Relaxed structures from a DFT study of an O vacancy near the interface of amorphous HfO2 on amorphous InGaZnO4

They can include metastable forms and reference structures, such as a clean host or a free molecule. Learned potentials proposed many of the starting structures, and made any amorphous part.

A periodic cell (Ga40Hf80In40O319Zn40, charge +2), relaxed in HSE06:
519
Lattice="11 11 0 -11 11 0 0 0 26.3517" pbc="T T T"
O -3.142 12.03 0.038
O 7.873 12.054 0.049
O -4.945 8.405 0.1
O 6.027 8.42 0.086
In -9.265 9.317 0.222
In 1.715 9.329 0.233
O 4.364 5.732 0.415
O -5.809 11.08 0.448
O 4.378 16.721 0.428
O 5.192 11.084 0.465
O 3.422 8.284 0.649
Ga 0.88 4.34 0.712
O -7.566 8.273 0.681
Ga 0.914 15.355 0.726
In -1.492 13.135 0.824
O -0.573 16.593 0.835
In -1.497 2.191 0.854
O -0.6 5.614 0.887
Zn -5.748 13.014 0.959
Zn 5.234 13.019 0.997
O 0.184 7.983 1.113
O 0.199 19.01 1.138
Zn 6.862 7.323 1.447
O -3.328 9.762 1.506
O 7.659 9.797 1.519
Zn -4.013 7.479 1.568
O -3.855 16.312 1.621
O -3.808 5.409 1.673
In -6.131 9.552 1.786
In 4.851 9.558 1.798
O 0.748 10.303 1.85
In -9.084 12.074 1.84
In -1.265 20.712 1.752
In -1.289 9.533 1.851
O -10.206 10.32 1.865
In 1.897 12.038 1.918
O 0.807 2.864 1.997
O 1.842 5.377 1.976
Zn -3.72 11.571 2.047
Ga -2.018 16.441 2.045
O 1.834 16.447 1.998
O -2.275 18.364 2.001
Zn 7.268 11.595 2.061
O 0.908 13.919 2.053
Ga -1.997 5.505 2.22
In 3.608 6.613 2.161
O 3.676 13.128 2.214
O -7.328 13.184 2.163
In 3.648 17.591 2.195
O -2.22 7.433 2.319
Ga 0.633 6.766 2.448
O -4.388 13.391 2.35
O 6.634 13.413 2.369
Ga 0.661 17.845 2.495
O -1.758 3.658 2.619
O -1.744 11.907 2.633
O 9.292 11.871 2.612
O -1.72 14.67 2.582
O 5.344 7.729 2.749
O -5.633 7.734 2.76
O 3.218 10.425 2.82
O -7.741 10.504 2.77
Zn 2.929 3.785 2.892
Zn 2.899 14.739 2.904
Zn -4.869 15.173 2.878
Zn 6.169 15.205 2.856
O 1.97 7.825 3.096
O 1.99 18.886 3.179
O -5.125 10.821 3.375
O 5.859 10.829 3.398
O 4.486 15.848 3.447
O 4.479 4.905 3.467
Ga -9.25 9.694 3.545
O -0.534 5.918 3.632
Ga 1.644 9.609 3.562
Zn -6.696 11.978 3.644
O -0.595 17.023 3.612
Zn 4.242 11.913 3.712
In 0.099 3.843 3.78
Zn -2.82 13.442 3.78
Zn 8.146 13.47 3.838
In 0.091 14.92 3.783
O -0.714 9.292 3.911
O -0.879 20.283 3.868
O -9.779 11.596 4.106
O 1.232 11.589 4.092
In -2.096 18.63 4.092
O -3.421 17.032 4.405
O -3.32 5.954 4.533
In -1.876 7.587 4.511
O 1.978 3.975 4.596
In -0.802 11.365 4.563
In 10.187 11.359 4.565
O 1.967 15.062 4.604
In -5.163 7.139 4.704
In 5.693 7.21 4.735
Ga -4.154 10.344 4.828
Ga 6.85 10.372 4.84
O 3.735 17.825 4.889
O 3.613 6.834 4.968
O -3.715 8.616 4.989
O 7.261 8.623 4.995
O -4.207 14.265 4.966
O -0.792 13.634 5.129
O 6.788 14.244 5.061
O -0.794 2.625 5.181
O -2.822 11.631 5.216
O 8.186 11.651 5.231
O -7.221 12.756 5.334
O 2.051 9.421 5.428
O -8.803 9.531 5.412
O 3.743 12.691 5.403
In 3.604 4.83 5.542
In 3.649 15.827 5.521
Ga -3.768 15.847 5.754
Ga -3.74 4.793 5.899
Ga -7.959 8.019 6.021
Zn -5.52 13.142 6.003
In 2.024 11.589 6.079
In -8.925 11.73 6.057
Zn 5.439 13.134 6.068
Ga 2.98 8.023 6.164
O -5.359 5.606 6.302
O -5.031 11.056 6.299
O 5.99 11.061 6.331
O -5.377 16.619 6.261
O -1.092 7.491 6.461
O -0.054 10.74 6.479
O -0.054 21.729 6.488
O 4.756 8.454 6.712
O -6.289 8.464 6.762
Zn 0.359 8.797 6.759
Zn 0.702 20.028 6.848
Ga -0.38 3.055 6.925
Ga -0.363 13.976 6.88
Ga -3.25 11.935 7.059
Ga 7.734 11.947 7.087
O -2.757 15.864 7.248
O 1.7 18.417 7.153
O 0.054 4.759 7.431
O -2.677 4.882 7.406
O 1.798 7.449 7.423
O 0.085 15.718 7.355
Ga -6.132 10.149 7.466
Ga 4.881 10.124 7.473
O 3.28 15.569 7.548
O 0.998 1.923 7.582
O 3.266 4.513 7.565
Ga -1.255 6.09 7.591
O 1.005 12.896 7.581
Zn 5.579 6.937 7.718
Zn -5.465 6.953 7.728
O 3.138 10.684 7.692
O -7.863 10.771 7.707
O -1.83 13.14 7.704
O -4.57 13.17 7.688
O 6.473 13.216 7.716
O -1.808 2.157 7.762
Zn 1.724 16.644 8.044
Zn 1.721 5.619 8.08
O -2.558 10.574 8.083
O 8.47 10.557 8.061
Ga -1.328 16.487 8.199
In -0.624 11.377 8.418
In 10.38 11.412 8.433
O -3.848 7.285 8.707
O 7.203 7.265 8.713
O 0.572 9.541 8.836
In -3.384 14.476 8.825
In -3.213 3.457 8.929
O 0.653 20.592 8.868
O -5.265 10.421 9.04
O 5.757 10.398 9.035
Zn 2.007 2.303 9.164
O 4.499 6.45 9.241
Ga 2.358 9.989 9.246
Zn 2.02 13.245 9.151
Ga 4.199 15.545 9.229
Ga 4.146 4.556 9.271
O -0.789 6.672 9.334
In -3.462 9.192 9.279
In 7.546 9.191 9.285
Ga -8.566 10.08 9.295
O 4.46 17.445 9.264
Zn 5.498 12.392 9.447
O -0.679 17.8 9.363
Zn -5.499 12.389 9.463
O 3.92 13.707 9.534
O -7.079 13.696 9.555
O -1.784 15.448 9.697
O -7.369 8.927 10.032
O 3.623 8.909 10.006
O -4.949 15.489 10.025
O 6.087 15.498 9.974
O 2.395 5.398 10.104
Ga -0.123 8.328 10.061
O 2.311 16.435 10.1
Ga -0.078 19.439 10.131
O -8.845 11.52 10.319
O 2.149 11.464 10.266
O 7.165 12.972 10.297
O -3.807 13.062 10.316
O -0.898 11.947 10.37
O 10.084 11.881 10.399
Ga 3.14 7.146 10.531
O -2.032 3.974 10.628
In -4.704 6.604 10.558
In 6.292 6.601 10.558
O -1.74 9.036 10.603
Ga 3.135 18.147 10.565
O -1.751 20.015 10.631
Ga -1.416 5.701 10.794
O 1.315 2.788 10.932
O 1.368 13.733 10.944
Ga -1.383 16.822 10.852
O 1.376 7.893 11.05
O -4.53 8.775 11.092
O 6.467 8.761 11.091
Ga 4.898 9.839 11.104
Ga -6.073 9.859 11.13
O 1.394 18.922 11.112
O -5.953 11.699 11.306
O 5.01 11.668 11.271
In -2.63 11.75 11.372
In 8.322 11.704 11.391
Zn 0.644 11.61 11.537
Zn 0.636 0.637 11.578
Ga 1.674 4.429 11.636
O -2.859 6.454 11.624
In -7.625 12.87 11.575
In 3.373 12.859 11.563
Ga 1.658 15.401 11.597
Zn -4.345 14.344 11.745
Zn 6.795 14.39 11.701
O -2.889 17.365 11.673
O -0.027 5.235 11.9
O -6.487 6.74 11.872
O 4.518 6.734 11.861
O -0.137 16.041 11.912
O 3.458 3.93 12.164
O 3.417 14.939 12.177
In -1.134 3.268 12.489
In -2.437 8.492 12.535
O 0.278 9.939 12.539
In -2.443 19.478 12.571
O 0.243 20.938 12.551
O -6.751 9.445 12.806
O 4.229 9.423 12.787
In -1.049 14.235 12.794
Ga 4.413 5.25 12.908
Ga 1.046 8.318 12.938
O 7.942 13.196 12.902
O -2.969 13.29 12.851
Ga 4.428 16.234 12.892
O 8.033 10.525 13.013
O -3.027 10.581 12.981
Ga 1.035 19.329 12.984
O 6.154 15.55 13.137
O -0.224 1.578 13.19
O -0.161 12.49 13.222
O -4.864 15.537 13.173
O -8.377 12.032 13.31
O 2.685 12.038 13.333
O -0.631 18.448 13.311
O 2 6.707 13.437
O -0.63 7.508 13.352
Zn -5.459 8.312 13.537
Zn 5.52 8.302 13.524
O 1.97 17.68 13.466
O 1.133 3.933 13.585
O 1.067 14.892 13.639
Zn -3.265 5.829 13.719
Zn -3.302 16.823 13.781
O -3.756 7.68 13.851
O 7.219 7.668 13.863
O -1.626 4.635 13.991
Zn -0.623 10.679 14.009
Zn 10.306 10.748 13.971
Hf 0.203 5.755 14.13
O -1.654 15.689 14.094
Zn -7.735 10.35 14.154
Zn 3.28 10.325 14.161
Hf 0.218 16.75 14.208
Hf 1.435 2.147 14.47
Hf 1.489 13.094 14.518
Hf -3.569 11.951 14.628
Hf 7.426 11.985 14.634
O 4.238 5.542 14.73
O 1.833 8.872 14.735
O 4.241 16.534 14.719
O 1.839 19.862 14.73
O -5.328 13.264 15.068
O 5.666 13.272 15.085
Hf 2.971 7.165 15.268
O -6.291 8.225 15.344
O 4.702 8.235 15.34
Hf 2.986 18.155 15.276
O -2.004 10.893 15.355
O 8.977 10.904 15.378
Hf -5.369 15.242 15.423
Hf 5.65 15.249 15.409
O -10.323 11.325 15.508
O 0.696 11.326 15.531
O -3.671 5.202 15.658
O -4.873 10.836 15.727
O 6.097 10.843 15.732
O -2.534 13.37 15.691
O 8.449 13.37 15.719
O -3.699 16.21 15.728
O 1.627 5.695 15.811
O -8.11 13.644 15.837
O 1.638 16.687 15.849
O 0.115 2.795 15.94
O -0.815 6.029 15.914
O 2.909 13.657 15.862
O 0.12 13.789 15.954
O -0.804 17.038 15.975
O -7.636 10.756 16.054
O 3.348 10.764 16.061
Hf -1.832 4.289 16.193
Hf -1.83 15.288 16.255
Hf -6.471 12.28 16.529
Hf 4.543 12.269 16.539
Hf -0.992 1.172 16.577
Hf -0.989 12.17 16.578
Hf -9.695 9.748 16.725
Hf 1.313 9.734 16.737
Hf -5.155 9.044 16.799
Hf 5.845 9.048 16.792
O -3.49 8.04 16.946
O 7.517 8.05 16.944
O 2.401 7.87 17.138
O -0.195 8.264 17.138
O 2.407 18.872 17.136
O -0.182 19.273 17.149
O -5.662 15.257 17.344
O 5.385 15.291 17.343
Hf 0.587 6.411 17.441
Hf 1.76 3.352 17.483
Hf 1.767 14.361 17.506
Hf 0.611 17.43 17.493
O -0.127 4.343 17.646
O -0.12 15.341 17.673
O -0.511 10.611 17.805
O 10.486 10.613 17.809
O -5.908 7.415 17.922
O 5.098 7.418 17.92
O -2.702 4.628 17.958
O -5.149 12.467 18.041
O -2.709 15.614 18.001
Hf -1.959 8.751 18.142
O 5.858 12.478 18.051
Hf -1.957 19.756 18.145
Hf -4.257 6.115 18.172
Hf -4.253 17.119 18.167
O -1.67 1.976 18.302
O -1.661 12.981 18.297
O -7.535 13.267 18.252
O 3.474 13.281 18.267
O -8.743 10.266 18.35
O 2.26 10.266 18.361
O 2.094 5.149 18.54
O -5.9 9.923 18.528
O 5.102 9.932 18.522
O -3.042 10.4 18.547
O 7.961 10.401 18.56
O 2.104 16.151 18.572
O 1.028 1.988 18.663
O 1.037 12.992 18.68
Hf -7.458 8.503 19.02
Hf 3.547 8.506 19.021
O -2.873 7.19 19.213
Hf -5.79 14.205 19.159
Hf 5.216 14.218 19.16
O -2.872 18.185 19.211
Hf -1.176 3.768 19.299
O -0.416 6.14 19.32
Hf -1.161 14.762 19.33
O -0.413 17.129 19.341
Hf -1.319 11.399 19.642
Hf 9.673 11.408 19.645
O -5.164 5.29 19.71
O 1.669 7.773 19.687
Hf -4.687 11.252 19.747
Hf -8.445 11.841 19.681
Hf 2.563 11.845 19.691
O -5.162 16.284 19.702
O 1.658 18.762 19.677
Hf 6.314 11.258 19.755
O -1.014 9.001 19.96
O -1.015 19.982 19.968
O -4.165 13.5 20.171
O 6.834 13.504 20.176
Hf 1.375 5.77 20.364
O -6.447 12.273 20.367
O 4.558 12.276 20.376
Hf 1.378 16.766 20.4
O -2.367 4.765 20.536
O -8.012 9.916 20.611
O 2.999 9.923 20.616
O -10.475 11.174 20.612
O 0.532 11.174 20.617
O -2.352 15.764 20.562
O 0.415 4.036 20.715
O -6.748 7.594 20.666
O 4.264 7.597 20.662
O 0.424 15.031 20.743
O -1.299 2.192 20.753
O -1.283 13.177 20.755
O -6.836 14.829 20.79
O 4.163 14.831 20.794
Hf -1.745 6.667 20.917
O -2.893 11.162 20.91
O 8.108 11.167 20.92
Hf -1.744 17.676 20.929
Hf 0.801 9.127 21.032
Hf 0.798 20.125 21.035
O -5.014 9.918 21.439
O 5.988 9.924 21.447
O -8.729 13 21.378
O 2.275 12.999 21.39
Hf 4.667 5.721 21.587
Hf 4.664 16.717 21.6
Hf -3.483 3.552 21.74
O 0.16 7.027 21.739
Hf -3.497 14.558 21.737
O 0.162 18.031 21.751
Hf 0.382 2.238 21.86
O -3.085 7.82 21.859
Hf 0.387 13.224 21.879
O -3.089 18.825 21.867
O 2.542 5.929 21.973
O 2.542 16.937 22.003
Hf -6.82 9.216 22.247
O -4.493 5.215 22.285
Hf 4.183 9.227 22.25
Hf -6.883 13.329 22.312
Hf 4.124 13.332 22.32
O -4.494 16.223 22.286
Hf -3.102 9.769 22.376
Hf 7.898 9.776 22.389
O 2.077 8.685 22.596
O -0.926 9.552 22.564
O 2.073 19.692 22.604
O -0.927 20.556 22.569
O -6.974 11.217 22.832
O 4.031 11.227 22.841
O -2.049 5.636 22.857
O -4.847 13.416 22.877
O 6.156 13.426 22.882
O -2.045 16.648 22.879
O -5.912 7.388 23.095
O 5.084 7.396 23.093
O 4.144 4.282 23.199
O -2.303 13.919 23.238
O 4.149 15.286 23.21
O -2.304 2.909 23.254
O 0.599 0.823 23.448
Hf 1.527 6.96 23.431
O 0.392 3.392 23.516
O 0.615 11.814 23.46
O 0.393 14.386 23.536
Hf 1.522 17.974 23.464
Hf -3.753 6.724 23.555
Hf -3.747 17.728 23.569
O -2.485 11.123 23.992
O 8.509 11.125 24.003
O -3.738 8.759 24.102
O 7.277 8.762 24.122
Hf -1.309 4.418 24.336
O -7.747 13.112 24.288
O 3.262 13.116 24.3
Hf -1.292 15.42 24.348
Hf -0.599 10.41 24.358
Hf 10.395 10.425 24.359
O -7.048 9.26 24.508
O 3.949 9.27 24.495
O -4.88 11.29 24.545
Hf -3.675 12.957 24.535
O 0.093 6.023 24.583
O 6.115 11.305 24.566
Hf 7.308 12.984 24.565
O 0.075 17.046 24.6
O 2.946 6.328 24.682
O 2.949 17.344 24.704
Hf -6.876 11.233 24.849
O -5.108 5.841 24.884
O 0.618 8.632 24.887
Hf 4.119 11.239 24.863
O -5.117 16.845 24.877
O 0.607 19.638 24.902
Hf 1.194 2.068 24.987
Hf 1.208 13.061 25.01
Hf 3.983 4.359 25.156
Hf 4.009 15.354 25.172
O -2.506 6.334 25.256
Hf -6.425 7.415 25.311
Hf 4.559 7.424 25.288
O -2.52 17.334 25.277
O -2.744 3.581 25.618
O -2.722 14.546 25.613
O -5.439 14.075 25.708
O 5.57 14.075 25.741
Hf -0.844 7.274 25.846
Hf -3.724 10.011 25.768
Hf 7.264 10.03 25.787
O -0.209 0.813 25.927
O -0.252 3.349 25.928
O -1.698 9.241 25.869
O -0.217 11.802 25.914
Hf -0.87 18.285 25.893
O -1.689 20.283 25.897
O 2.255 3.687 25.996
O -0.226 14.329 25.96
O 2.275 14.697 26.007
O -8.624 11.377 26.1
O 2.374 11.387 26.12
Zn -4.137 4.813 26.22
Zn -4.181 15.728 26.167
